Relaxed structures from a DFT study of these cases:
- a single Cu adatom on TiN(111), with a full layer of O in the places of the next N
- a 2-atom Cu cluster on TiN(111), with a full layer of O in the places of the next N
- a 3-atom Cu cluster on TiN(111), with a full layer of O in the places of the next N
- a 4-atom Cu cluster on TiN(111), with a full layer of O in the places of the next N
- a 5-atom Cu cluster on TiN(111), with a full layer of O in the places of the next N
- a 6-atom Cu cluster on TiN(111), with a full layer of O in the places of the next N

They can include metastable forms and reference structures, such as a clean host or a free molecule. Learned potentials proposed many of the starting structures, and made any amorphous part.

A clean slab (N36O24Ti48), relaxed in r2SCAN+rVV10 with the first 48 atoms held:
108
Lattice="10.3475 0 0 -5.1737 8.9612 0 0 0 27.7" pbc="T T F"
O 1.725 0 2
O 6.898 0 2
O -0.862 1.494 2
O 4.311 1.494 2
O 1.725 2.987 2
O 6.898 2.987 2
O -0.862 4.481 2
O 4.311 4.481 2
O -3.449 5.974 2
O 1.725 5.974 2
O -0.862 7.468 2
O 4.311 7.468 2
Ti 3.449 0 2.95
Ti 8.623 0 2.95
Ti 0.862 1.494 2.95
Ti 6.036 1.494 2.95
Ti -1.725 2.987 2.95
Ti 3.449 2.987 2.95
Ti 0.862 4.481 2.95
Ti 6.036 4.481 2.95
Ti -1.725 5.974 2.95
Ti 3.449 5.974 2.95
Ti -4.311 7.468 2.95
Ti 0.862 7.468 2.95
N 0 0 4.17
N 5.174 0 4.17
N 2.587 1.494 4.17
N 7.761 1.494 4.17
N 0 2.987 4.17
N 5.174 2.987 4.17
N -2.587 4.481 4.17
N 2.587 4.481 4.17
N 0 5.974 4.17
N 5.174 5.974 4.17
N -2.587 7.468 4.17
N 2.587 7.468 4.17
Ti 1.725 0 5.389
Ti 6.898 0 5.389
Ti -0.862 1.494 5.389
Ti 4.311 1.494 5.389
Ti 1.725 2.987 5.389
Ti 6.898 2.987 5.389
Ti -0.862 4.481 5.389
Ti 4.311 4.481 5.389
Ti -3.449 5.974 5.389
Ti 1.725 5.974 5.389
Ti -0.862 7.468 5.389
Ti 4.311 7.468 5.389
N 3.449 0 6.606
N 8.623 0 6.606
N 0.862 1.494 6.606
N 6.036 1.494 6.606
N -1.725 2.987 6.606
N 3.449 2.987 6.606
N 0.862 4.481 6.606
N 6.036 4.481 6.606
N -1.725 5.974 6.606
N 3.449 5.974 6.606
N -4.311 7.468 6.606
N 0.862 7.468 6.606
Ti 0 0 7.812
Ti 5.174 0 7.812
Ti 2.587 1.494 7.812
Ti 7.761 1.494 7.812
Ti 0 2.987 7.812
Ti 5.174 2.987 7.812
Ti -2.587 4.481 7.812
Ti 2.587 4.481 7.812
Ti 0 5.974 7.812
Ti 5.174 5.974 7.812
Ti -2.587 7.468 7.812
Ti 2.587 7.468 7.812
N 1.725 0 9.057
N 6.898 0 9.057
N -0.862 1.494 9.057
N 4.311 1.494 9.057
N 1.725 2.987 9.057
N 6.898 2.987 9.057
N -0.862 4.481 9.057
N 4.311 4.481 9.057
N -3.449 5.974 9.057
N 1.725 5.974 9.057
N -0.862 7.468 9.057
N 4.311 7.468 9.057
Ti 3.449 0 10.297
Ti 8.623 0 10.297
Ti 0.862 1.494 10.297
Ti 6.036 1.494 10.297
Ti -1.725 2.987 10.297
Ti 3.449 2.987 10.297
Ti 0.862 4.481 10.297
Ti 6.036 4.481 10.297
Ti -1.725 5.974 10.297
Ti 3.449 5.974 10.297
Ti -4.311 7.468 10.297
Ti 0.862 7.468 10.297
O 0 0 11.224
O 5.174 0 11.224
O 2.587 1.494 11.224
O 7.761 1.494 11.224
O 0 2.987 11.224
O 5.174 2.987 11.224
O -2.587 4.481 11.224
O 2.587 4.481 11.224
O 0 5.974 11.224
O 5.174 5.974 11.224
O -2.587 7.468 11.224
O 2.587 7.468 11.224

A slab (CuN36O24Ti48), relaxed in r2SCAN+rVV10 with the first 48 atoms held:
109
Lattice="10.3475 0 0 -5.1737 8.9612 0 0 0 27.7" pbc="T T F"
O 1.725 0 2
O 6.898 0 2
O -0.862 1.494 2
O 4.311 1.494 2
O 1.725 2.987 2
O 6.898 2.987 2
O -0.862 4.481 2
O 4.311 4.481 2
O -3.449 5.974 2
O 1.725 5.974 2
O -0.862 7.468 2
O 4.311 7.468 2
Ti 3.449 0 2.95
Ti 8.623 0 2.95
Ti 0.862 1.494 2.95
Ti 6.036 1.494 2.95
Ti -1.725 2.987 2.95
Ti 3.449 2.987 2.95
Ti 0.862 4.481 2.95
Ti 6.036 4.481 2.95
Ti -1.725 5.974 2.95
Ti 3.449 5.974 2.95
Ti -4.312 7.468 2.95
Ti 0.862 7.468 2.95
N 0 0 4.17
N 5.174 0 4.17
N 2.587 1.494 4.17
N 7.761 1.494 4.17
N 0 2.987 4.17
N 5.174 2.987 4.17
N -2.587 4.481 4.17
N 2.587 4.481 4.17
N 0 5.974 4.17
N 5.174 5.974 4.17
N -2.587 7.468 4.17
N 2.587 7.468 4.17
Ti 1.725 0 5.389
Ti 6.898 0 5.389
Ti -0.862 1.494 5.389
Ti 4.311 1.494 5.389
Ti 1.725 2.987 5.389
Ti 6.898 2.987 5.389
Ti -0.862 4.481 5.389
Ti 4.311 4.481 5.389
Ti -3.449 5.974 5.389
Ti 1.725 5.974 5.389
Ti -0.862 7.468 5.389
Ti 4.311 7.468 5.389
N 3.446 0.003 6.609
N 0.861 1.494 6.607
N 6.034 1.489 6.609
N 3.453 2.986 6.609
N 8.621 2.985 6.605
N 0.864 4.48 6.605
N 6.037 4.48 6.607
N -1.726 5.975 6.605
N 3.452 5.973 6.609
N -4.314 7.47 6.609
N 0.861 7.465 6.607
N 3.446 8.957 6.609
Ti 10.343 0.005 7.82
Ti 2.581 1.498 7.82
Ti 7.76 1.493 7.816
Ti -0.004 2.99 7.818
Ti 5.18 2.986 7.82
Ti -2.583 4.479 7.818
Ti 2.584 4.478 7.815
Ti -0.004 5.968 7.817
Ti 5.18 5.971 7.82
Ti -2.587 7.464 7.815
Ti 2.581 7.459 7.82
Ti -0.005 8.952 7.82
N -0.863 4.48 9.047
N 1.723 0.001 9.064
N -0.857 1.484 9.056
N 4.311 1.492 9.062
N 1.729 2.977 9.056
N 6.887 2.987 9.056
N 4.313 4.48 9.064
N 1.729 5.982 9.056
N 6.887 5.973 9.056
N -0.858 7.475 9.056
N 4.311 7.467 9.062
N 1.723 8.958 9.064
Ti 8.608 2.962 10.214
Ti 0.89 4.48 10.215
Ti -1.739 5.998 10.215
Ti 3.443 0.002 10.307
Ti 8.618 0 10.306
Ti 0.858 1.501 10.309
Ti 6.038 1.489 10.306
Ti 3.453 2.993 10.307
Ti 6.045 4.481 10.309
Ti 3.454 5.97 10.307
Ti -4.308 7.474 10.306
Ti 0.859 7.462 10.31
O 10.343 0 11.235
O 2.587 1.497 11.235
O 7.758 1.489 11.233
O 5.176 2.983 11.235
O 2.589 4.48 11.232
O 5.176 5.976 11.235
O -2.589 7.47 11.232
O 2.587 7.462 11.235
O -0.005 8.959 11.235
O -0.001 2.988 11.305
O -2.585 4.48 11.306
O -0.002 5.971 11.305
Cu -0.863 4.48 12.364

A slab (CuN36O24Ti48), relaxed in r2SCAN+rVV10 with the first 48 atoms held:
109
Lattice="10.3475 0 0 -5.1737 8.9612 0 0 0 27.7" pbc="T T F"
O 1.725 0 2
O 6.898 0 2
O -0.862 1.494 2
O 4.311 1.494 2
O 1.725 2.987 2
O 6.898 2.987 2
O -0.862 4.481 2
O 4.311 4.481 2
O -3.449 5.974 2
O 1.725 5.974 2
O -0.862 7.468 2
O 4.311 7.468 2
Ti 3.449 0 2.95
Ti 8.623 0 2.95
Ti 0.862 1.494 2.95
Ti 6.036 1.494 2.95
Ti -1.725 2.987 2.95
Ti 3.449 2.987 2.95
Ti 0.862 4.481 2.95
Ti 6.036 4.481 2.95
Ti -1.725 5.974 2.95
Ti 3.449 5.974 2.95
Ti -4.312 7.468 2.95
Ti 0.862 7.468 2.95
N 0 0 4.17
N 5.174 0 4.17
N 2.587 1.494 4.17
N 7.761 1.494 4.17
N 0 2.987 4.17
N 5.174 2.987 4.17
N -2.587 4.481 4.17
N 2.587 4.481 4.17
N 0 5.974 4.17
N 5.174 5.974 4.17
N -2.587 7.468 4.17
N 2.587 7.468 4.17
Ti 1.725 0 5.389
Ti 6.898 0 5.389
Ti -0.862 1.494 5.389
Ti 4.311 1.494 5.389
Ti 1.725 2.987 5.389
Ti 6.898 2.987 5.389
Ti -0.862 4.481 5.389
Ti 4.311 4.481 5.389
Ti -3.449 5.974 5.389
Ti 1.725 5.974 5.389
Ti -0.862 7.468 5.389
Ti 4.311 7.468 5.389
N 8.621 0.003 6.61
N 0.861 1.49 6.61
N 6.035 1.495 6.608
N -1.721 2.987 6.61
N 3.448 2.985 6.606
N 0.864 4.481 6.608
N 6.038 4.481 6.605
N -1.721 5.974 6.61
N 3.448 5.976 6.606
N 0.86 7.471 6.61
N 6.035 7.466 6.608
N -1.727 8.958 6.61
Ti 5.17 0.007 7.822
Ti 2.587 1.494 7.818
Ti 7.756 1.5 7.822
Ti 0.008 2.987 7.822
Ti 5.171 2.991 7.82
Ti 2.592 4.48 7.82
Ti 7.759 4.48 7.818
Ti 0.008 5.973 7.822
Ti 5.171 5.969 7.819
Ti -2.592 7.46 7.821
Ti 2.587 7.466 7.817
Ti 5.17 8.953 7.821
N 4.312 4.481 9.049
N 6.897 0.002 9.065
N -0.862 1.494 9.063
N 4.317 1.485 9.058
N 1.714 2.987 9.058
N 6.903 2.978 9.057
N -0.86 4.481 9.065
N -3.444 5.983 9.057
N 1.714 5.974 9.057
N -0.862 7.468 9.063
N 4.317 7.476 9.057
N -3.45 8.959 9.065
Ti 3.436 2.964 10.217
Ti 6.063 4.482 10.216
Ti 3.436 5.998 10.216
Ti 3.445 0.001 10.308
Ti 8.618 0.001 10.308
Ti 0.865 1.49 10.308
Ti 6.032 1.501 10.309
Ti -1.722 2.993 10.308
Ti 0.87 4.481 10.309
Ti -1.721 5.97 10.308
Ti 0.866 7.473 10.308
Ti 6.033 7.463 10.309
O 5.17 0.001 11.236
O 2.584 1.49 11.234
O 7.762 1.498 11.236
O 0.003 2.984 11.236
O -2.583 4.481 11.234
O 0.003 5.978 11.236
O -2.586 7.463 11.236
O 2.585 7.471 11.234
O 5.17 8.96 11.236
O 5.173 2.989 11.307
O 2.589 4.481 11.307
O 5.173 5.973 11.307
Cu 4.312 4.481 12.365

A clean slab (N36O24Ti48), relaxed in RPBE with the first 48 atoms held:
108
Lattice="10.3475 0 0 -5.1737 8.9612 0 0 0 27.7" pbc="T T F"
O 1.725 0 2
O 6.898 0 2
O -0.862 1.494 2
O 4.311 1.494 2
O 1.725 2.987 2
O 6.898 2.987 2
O -0.862 4.481 2
O 4.311 4.481 2
O -3.449 5.974 2
O 1.725 5.974 2
O -0.862 7.468 2
O 4.311 7.468 2
Ti 3.449 0 2.95
Ti 8.623 0 2.95
Ti 0.862 1.494 2.95
Ti 6.036 1.494 2.95
Ti -1.725 2.987 2.95
Ti 3.449 2.987 2.95
Ti 0.862 4.481 2.95
Ti 6.036 4.481 2.95
Ti -1.725 5.974 2.95
Ti 3.449 5.974 2.95
Ti -4.311 7.468 2.95
Ti 0.862 7.468 2.95
N 0 0 4.17
N 5.174 0 4.17
N 2.587 1.494 4.17
N 7.761 1.494 4.17
N 0 2.987 4.17
N 5.174 2.987 4.17
N -2.587 4.481 4.17
N 2.587 4.481 4.17
N 0 5.974 4.17
N 5.174 5.974 4.17
N -2.587 7.468 4.17
N 2.587 7.468 4.17
Ti 1.725 0 5.389
Ti 6.898 0 5.389
Ti -0.862 1.494 5.389
Ti 4.311 1.494 5.389
Ti 1.725 2.987 5.389
Ti 6.898 2.987 5.389
Ti -0.862 4.481 5.389
Ti 4.311 4.481 5.389
Ti -3.449 5.974 5.389
Ti 1.725 5.974 5.389
Ti -0.862 7.468 5.389
Ti 4.311 7.468 5.389
N 3.449 0 6.639
N 8.623 0 6.639
N 0.862 1.494 6.639
N 6.036 1.494 6.639
N -1.725 2.987 6.639
N 3.449 2.987 6.639
N 0.862 4.481 6.639
N 6.036 4.481 6.639
N -1.725 5.974 6.639
N 3.449 5.974 6.639
N -4.311 7.468 6.639
N 0.862 7.468 6.639
Ti 0 0 7.868
Ti 5.174 0 7.868
Ti 2.587 1.494 7.868
Ti 7.761 1.494 7.868
Ti 0 2.987 7.868
Ti 5.174 2.987 7.868
Ti -2.587 4.481 7.868
Ti 2.587 4.481 7.868
Ti 0 5.974 7.868
Ti 5.174 5.974 7.868
Ti -2.587 7.468 7.868
Ti 2.587 7.468 7.868
N 1.725 0 9.13
N 6.898 0 9.13
N -0.862 1.494 9.13
N 4.311 1.494 9.13
N 1.725 2.987 9.13
N 6.898 2.987 9.13
N -0.862 4.481 9.13
N 4.311 4.481 9.13
N -3.449 5.974 9.13
N 1.725 5.974 9.13
N -0.862 7.468 9.13
N 4.311 7.468 9.13
Ti 3.449 0 10.39
Ti 8.623 0 10.39
Ti 0.862 1.494 10.39
Ti 6.036 1.494 10.39
Ti -1.725 2.987 10.39
Ti 3.449 2.987 10.39
Ti 0.862 4.481 10.39
Ti 6.036 4.481 10.39
Ti -1.725 5.974 10.39
Ti 3.449 5.974 10.39
Ti -4.311 7.468 10.39
Ti 0.862 7.468 10.39
O 0 0 11.35
O 5.174 0 11.35
O 2.587 1.494 11.35
O 7.761 1.494 11.35
O 0 2.987 11.35
O 5.174 2.987 11.35
O -2.587 4.481 11.35
O 2.587 4.481 11.35
O 0 5.974 11.35
O 5.174 5.974 11.35
O -2.587 7.468 11.35
O 2.587 7.468 11.35

A slab (CuN36O24Ti48), relaxed in RPBE with the first 48 atoms held:
109
Lattice="10.3475 0 0 -5.1737 8.9612 0 0 0 27.7" pbc="T T F"
O 1.725 0 2
O 6.898 0 2
O -0.862 1.494 2
O 4.311 1.494 2
O 1.725 2.987 2
O 6.898 2.987 2
O -0.862 4.481 2
O 4.311 4.481 2
O -3.449 5.974 2
O 1.725 5.974 2
O -0.862 7.468 2
O 4.311 7.468 2
Ti 3.449 0 2.95
Ti 8.623 0 2.95
Ti 0.862 1.494 2.95
Ti 6.036 1.494 2.95
Ti -1.725 2.987 2.95
Ti 3.449 2.987 2.95
Ti 0.862 4.481 2.95
Ti 6.036 4.481 2.95
Ti -1.725 5.974 2.95
Ti 3.449 5.974 2.95
Ti -4.312 7.468 2.95
Ti 0.862 7.468 2.95
N 0 0 4.17
N 5.174 0 4.17
N 2.587 1.494 4.17
N 7.761 1.494 4.17
N 0 2.987 4.17
N 5.174 2.987 4.17
N -2.587 4.481 4.17
N 2.587 4.481 4.17
N 0 5.974 4.17
N 5.174 5.974 4.17
N -2.587 7.468 4.17
N 2.587 7.468 4.17
Ti 1.725 0 5.389
Ti 6.898 0 5.389
Ti -0.862 1.494 5.389
Ti 4.311 1.494 5.389
Ti 1.725 2.987 5.389
Ti 6.898 2.987 5.389
Ti -0.862 4.481 5.389
Ti 4.311 4.481 5.389
Ti -3.449 5.974 5.389
Ti 1.725 5.974 5.389
Ti -0.862 7.468 5.389
Ti 4.311 7.468 5.389
N 8.621 0.003 6.642
N 0.861 1.49 6.642
N 6.035 1.495 6.64
N -1.721 2.987 6.641
N 3.448 2.985 6.638
N 0.864 4.481 6.64
N 6.038 4.481 6.638
N -1.721 5.974 6.642
N 3.448 5.976 6.638
N 0.861 7.471 6.642
N 6.035 7.467 6.64
N -1.727 8.958 6.642
Ti 5.17 0.006 7.876
Ti 2.586 1.493 7.871
Ti 7.757 1.5 7.876
Ti 0.007 2.987 7.876
Ti 5.171 2.991 7.872
Ti -2.586 4.481 7.871
Ti 2.592 4.481 7.872
Ti 0.007 5.974 7.876
Ti 5.171 5.97 7.871
Ti -2.59 7.461 7.875
Ti 2.587 7.468 7.871
Ti 5.17 8.955 7.876
N 6.896 0.005 9.14
N -0.862 1.494 9.138
N 4.316 1.485 9.131
N 1.714 2.987 9.131
N 6.904 2.979 9.131
N -0.857 4.481 9.14
N 4.311 4.481 9.117
N -3.443 5.983 9.131
N 1.714 5.975 9.131
N -0.862 7.468 9.138
N 4.316 7.477 9.131
N -3.452 8.957 9.14
Ti 3.44 2.971 10.309
Ti 6.056 4.481 10.309
Ti 3.44 5.991 10.309
Ti 3.443 0.001 10.4
Ti 8.617 0.001 10.4
Ti 0.866 1.489 10.4
Ti 6.03 1.505 10.406
Ti -1.722 2.994 10.4
Ti 0.875 4.481 10.406
Ti -1.721 5.969 10.401
Ti 0.866 7.474 10.401
Ti 6.03 7.458 10.406
O 5.169 0.004 11.364
O 2.586 1.491 11.359
O 7.76 1.499 11.364
O 0.005 2.985 11.364
O 5.165 3.002 11.432
O -2.584 4.481 11.359
O 2.604 4.481 11.431
O 0.005 5.976 11.364
O 5.166 5.96 11.431
O -2.588 7.462 11.364
O 2.586 7.47 11.359
O 5.169 8.958 11.364
Cu 4.313 4.482 12.647

A clean slab (N36O24Ti48), relaxed in PBEsol with the first 48 atoms held:
108
Lattice="10.3475 0 0 -5.1737 8.9612 0 0 0 27.7" pbc="T T F"
O 1.725 0 2
O 6.898 0 2
O -0.862 1.494 2
O 4.311 1.494 2
O 1.725 2.987 2
O 6.898 2.987 2
O -0.862 4.481 2
O 4.311 4.481 2
O -3.449 5.974 2
O 1.725 5.974 2
O -0.862 7.468 2
O 4.311 7.468 2
Ti 3.449 0 2.95
Ti 8.623 0 2.95
Ti 0.862 1.494 2.95
Ti 6.036 1.494 2.95
Ti -1.725 2.987 2.95
Ti 3.449 2.987 2.95
Ti 0.862 4.481 2.95
Ti 6.036 4.481 2.95
Ti -1.725 5.974 2.95
Ti 3.449 5.974 2.95
Ti -4.311 7.468 2.95
Ti 0.862 7.468 2.95
N 0 0 4.17
N 5.174 0 4.17
N 2.587 1.494 4.17
N 7.761 1.494 4.17
N 0 2.987 4.17
N 5.174 2.987 4.17
N -2.587 4.481 4.17
N 2.587 4.481 4.17
N 0 5.974 4.17
N 5.174 5.974 4.17
N -2.587 7.468 4.17
N 2.587 7.468 4.17
Ti 1.725 0 5.389
Ti 6.898 0 5.389
Ti -0.862 1.494 5.389
Ti 4.311 1.494 5.389
Ti 1.725 2.987 5.389
Ti 6.898 2.987 5.389
Ti -0.862 4.481 5.389
Ti 4.311 4.481 5.389
Ti -3.449 5.974 5.389
Ti 1.725 5.974 5.389
Ti -0.862 7.468 5.389
Ti 4.311 7.468 5.389
N 3.449 0 6.592
N 8.623 0 6.592
N 0.862 1.494 6.592
N 6.036 1.494 6.592
N -1.725 2.987 6.592
N 3.449 2.987 6.592
N 0.862 4.481 6.592
N 6.036 4.481 6.592
N -1.725 5.974 6.592
N 3.449 5.974 6.592
N -4.311 7.468 6.592
N 0.862 7.468 6.592
Ti 0 0 7.79
Ti 5.174 0 7.79
Ti 2.587 1.494 7.79
Ti 7.761 1.494 7.79
Ti 0 2.987 7.79
Ti 5.174 2.987 7.79
Ti -2.587 4.481 7.79
Ti 2.587 4.481 7.79
Ti 0 5.974 7.79
Ti 5.174 5.974 7.79
Ti -2.587 7.468 7.79
Ti 2.587 7.468 7.79
N 1.725 0 9.022
N 6.898 0 9.022
N -0.862 1.494 9.022
N 4.311 1.494 9.022
N 1.725 2.987 9.022
N 6.898 2.987 9.022
N -0.862 4.481 9.022
N 4.311 4.481 9.022
N -3.449 5.974 9.022
N 1.725 5.974 9.022
N -0.862 7.468 9.022
N 4.311 7.468 9.022
Ti 3.449 0 10.252
Ti 8.623 0 10.252
Ti 0.862 1.494 10.252
Ti 6.036 1.494 10.252
Ti -1.725 2.987 10.252
Ti 3.449 2.987 10.252
Ti 0.862 4.481 10.252
Ti 6.036 4.481 10.252
Ti -1.725 5.974 10.252
Ti 3.449 5.974 10.252
Ti -4.311 7.468 10.252
Ti 0.862 7.468 10.252
O 0 0 11.181
O 5.174 0 11.181
O 2.587 1.494 11.181
O 7.761 1.494 11.181
O 0 2.987 11.181
O 5.174 2.987 11.181
O -2.587 4.481 11.181
O 2.587 4.481 11.181
O 0 5.974 11.181
O 5.174 5.974 11.181
O -2.587 7.468 11.181
O 2.587 7.468 11.181

A slab (CuN36O24Ti48), relaxed in PBEsol with the first 48 atoms held:
109
Lattice="10.3475 0 0 -5.1737 8.9612 0 0 0 27.7" pbc="T T F"
O 1.725 0 2
O 6.898 0 2
O -0.862 1.494 2
O 4.311 1.494 2
O 1.725 2.987 2
O 6.898 2.987 2
O -0.862 4.481 2
O 4.311 4.481 2
O -3.449 5.974 2
O 1.725 5.974 2
O -0.862 7.468 2
O 4.311 7.468 2
Ti 3.449 0 2.95
Ti 8.623 0 2.95
Ti 0.862 1.494 2.95
Ti 6.036 1.494 2.95
Ti -1.725 2.987 2.95
Ti 3.449 2.987 2.95
Ti 0.862 4.481 2.95
Ti 6.036 4.481 2.95
Ti -1.725 5.974 2.95
Ti 3.449 5.974 2.95
Ti -4.312 7.468 2.95
Ti 0.862 7.468 2.95
N 0 0 4.17
N 5.174 0 4.17
N 2.587 1.494 4.17
N 7.761 1.494 4.17
N 0 2.987 4.17
N 5.174 2.987 4.17
N -2.587 4.481 4.17
N 2.587 4.481 4.17
N 0 5.974 4.17
N 5.174 5.974 4.17
N -2.587 7.468 4.17
N 2.587 7.468 4.17
Ti 1.725 0 5.389
Ti 6.898 0 5.389
Ti -0.862 1.494 5.389
Ti 4.311 1.494 5.389
Ti 1.725 2.987 5.389
Ti 6.898 2.987 5.389
Ti -0.862 4.481 5.389
Ti 4.311 4.481 5.389
Ti -3.449 5.974 5.389
Ti 1.725 5.974 5.389
Ti -0.862 7.468 5.389
Ti 4.311 7.468 5.389
N 8.621 0.003 6.595
N 0.861 1.49 6.595
N 6.034 1.496 6.594
N -1.721 2.988 6.595
N 3.449 2.986 6.592
N 0.865 4.481 6.594
N 6.037 4.481 6.592
N -1.721 5.974 6.595
N 3.449 5.975 6.592
N 0.861 7.471 6.595
N 6.034 7.465 6.594
N -1.727 8.959 6.595
Ti 5.171 0.007 7.797
Ti 2.587 1.494 7.794
Ti 7.757 1.5 7.797
Ti 0.007 2.988 7.797
Ti 5.171 2.992 7.8
Ti -2.587 4.481 7.794
Ti 2.593 4.481 7.8
Ti 0.007 5.974 7.797
Ti 5.171 5.969 7.8
Ti -2.591 7.462 7.797
Ti 2.587 7.468 7.794
Ti 5.171 8.955 7.797
N 6.897 0.003 9.029
N -0.862 1.494 9.027
N 4.315 1.486 9.023
N 1.716 2.986 9.023
N 6.903 2.98 9.023
N -0.859 4.481 9.029
N 4.312 4.481 9.02
N -3.444 5.982 9.023
N 1.716 5.975 9.023
N -0.862 7.468 9.027
N 4.315 7.476 9.023
N -3.451 8.959 9.029
Ti 3.435 2.963 10.176
Ti 6.064 4.481 10.176
Ti 3.435 5.999 10.176
Ti 3.445 0.001 10.261
Ti 8.619 0 10.261
Ti 0.865 1.491 10.261
Ti 6.035 1.496 10.263
Ti -1.723 2.992 10.261
Ti 0.864 4.481 10.262
Ti -1.723 5.97 10.261
Ti 0.866 7.471 10.261
Ti 6.035 7.467 10.263
O 5.171 -0.001 11.191
O 10.344 0.001 11.191
O 2.584 1.489 11.191
O 7.763 1.496 11.191
O 0.001 2.984 11.191
O -2.582 4.481 11.191
O 0.001 5.977 11.191
O -2.585 7.465 11.191
O 2.584 7.472 11.191
O 5.182 2.973 11.272
O 2.571 4.481 11.273
O 5.181 5.988 11.273
Cu 4.311 4.48 12.24

A slab (Cu2N36O24Ti48, net moment 0.8 μB), relaxed in r2SCAN+rVV10 with the first 48 atoms held:
110
Lattice="10.3475 0 0 -5.1737 8.9612 0 0 0 27.7" pbc="T T F"
O 1.725 0 2
O 6.898 0 2
O -0.862 1.494 2
O 4.311 1.494 2
O 1.725 2.987 2
O 6.898 2.987 2
O -0.862 4.481 2
O 4.311 4.481 2
O -3.449 5.974 2
O 1.725 5.974 2
O -0.862 7.468 2
O 4.311 7.468 2
Ti 3.449 0 2.95
Ti 8.623 0 2.95
Ti 0.862 1.494 2.95
Ti 6.036 1.494 2.95
Ti -1.725 2.987 2.95
Ti 3.449 2.987 2.95
Ti 0.862 4.481 2.95
Ti 6.036 4.481 2.95
Ti -1.725 5.974 2.95
Ti 3.449 5.974 2.95
Ti -4.312 7.468 2.95
Ti 0.862 7.468 2.95
N 0 0 4.17
N 5.174 0 4.17
N 2.587 1.494 4.17
N 7.761 1.494 4.17
N 0 2.987 4.17
N 5.174 2.987 4.17
N -2.587 4.481 4.17
N 2.587 4.481 4.17
N 0 5.974 4.17
N 5.174 5.974 4.17
N -2.587 7.468 4.17
N 2.587 7.468 4.17
Ti 1.725 0 5.389
Ti 6.898 0 5.389
Ti -0.862 1.494 5.389
Ti 4.311 1.494 5.389
Ti 1.725 2.987 5.389
Ti 6.898 2.987 5.389
Ti -0.862 4.481 5.389
Ti 4.311 4.481 5.389
Ti -3.449 5.974 5.389
Ti 1.725 5.974 5.389
Ti -0.862 7.468 5.389
Ti 4.311 7.468 5.389
N 8.624 0.002 6.609
N 0.865 1.494 6.608
N 6.038 1.494 6.607
N -1.72 2.987 6.608
N 3.449 2.987 6.606
N 0.863 4.484 6.61
N 6.035 4.479 6.608
N -1.726 5.974 6.609
N 3.447 5.975 6.61
N 0.86 7.471 6.61
N 6.034 7.464 6.608
N -1.726 8.96 6.607
Ti 0.004 0.001 7.815
Ti 5.169 0.009 7.827
Ti 2.592 1.496 7.821
Ti 7.761 1.497 7.822
Ti 0.008 2.987 7.821
Ti 5.169 2.984 7.821
Ti 2.591 4.474 7.823
Ti 7.758 4.477 7.815
Ti -0.002 5.978 7.816
Ti 5.17 5.967 7.821
Ti -2.59 7.47 7.822
Ti 2.585 7.471 7.816
N 4.312 1.493 9.057
N 9.478 1.493 9.058
N 1.716 2.99 9.055
N 6.903 2.99 9.057
N -0.863 4.481 9.062
N 4.313 4.489 9.055
N -3.445 5.98 9.058
N 1.725 5.974 9.063
N -0.858 7.461 9.06
N 4.312 7.469 9.062
N -3.453 8.958 9.057
N 1.728 8.954 9.06
Ti 3.443 2.999 10.215
Ti 8.62 0.003 10.307
Ti 0.843 1.489 10.262
Ti 6.045 1.48 10.258
Ti -1.723 2.99 10.311
Ti 0.87 4.479 10.311
Ti 6.05 4.495 10.262
Ti -1.724 5.978 10.307
Ti 3.449 5.968 10.31
Ti 0.857 7.479 10.315
Ti 6.034 7.468 10.311
Ti -1.717 8.947 10.258
O 5.172 0.004 11.24
O 7.765 1.499 11.237
O 0.002 2.99 11.238
O -2.583 4.48 11.238
O 2.585 4.485 11.24
O 0.002 5.974 11.234
O 5.17 5.974 11.238
O -2.593 7.466 11.237
O 2.587 7.466 11.234
O 5.172 8.957 11.238
O 2.565 1.476 11.305
O 5.2 2.998 11.305
Cu 2.869 1.701 13.14
Cu 4.852 2.846 13.14
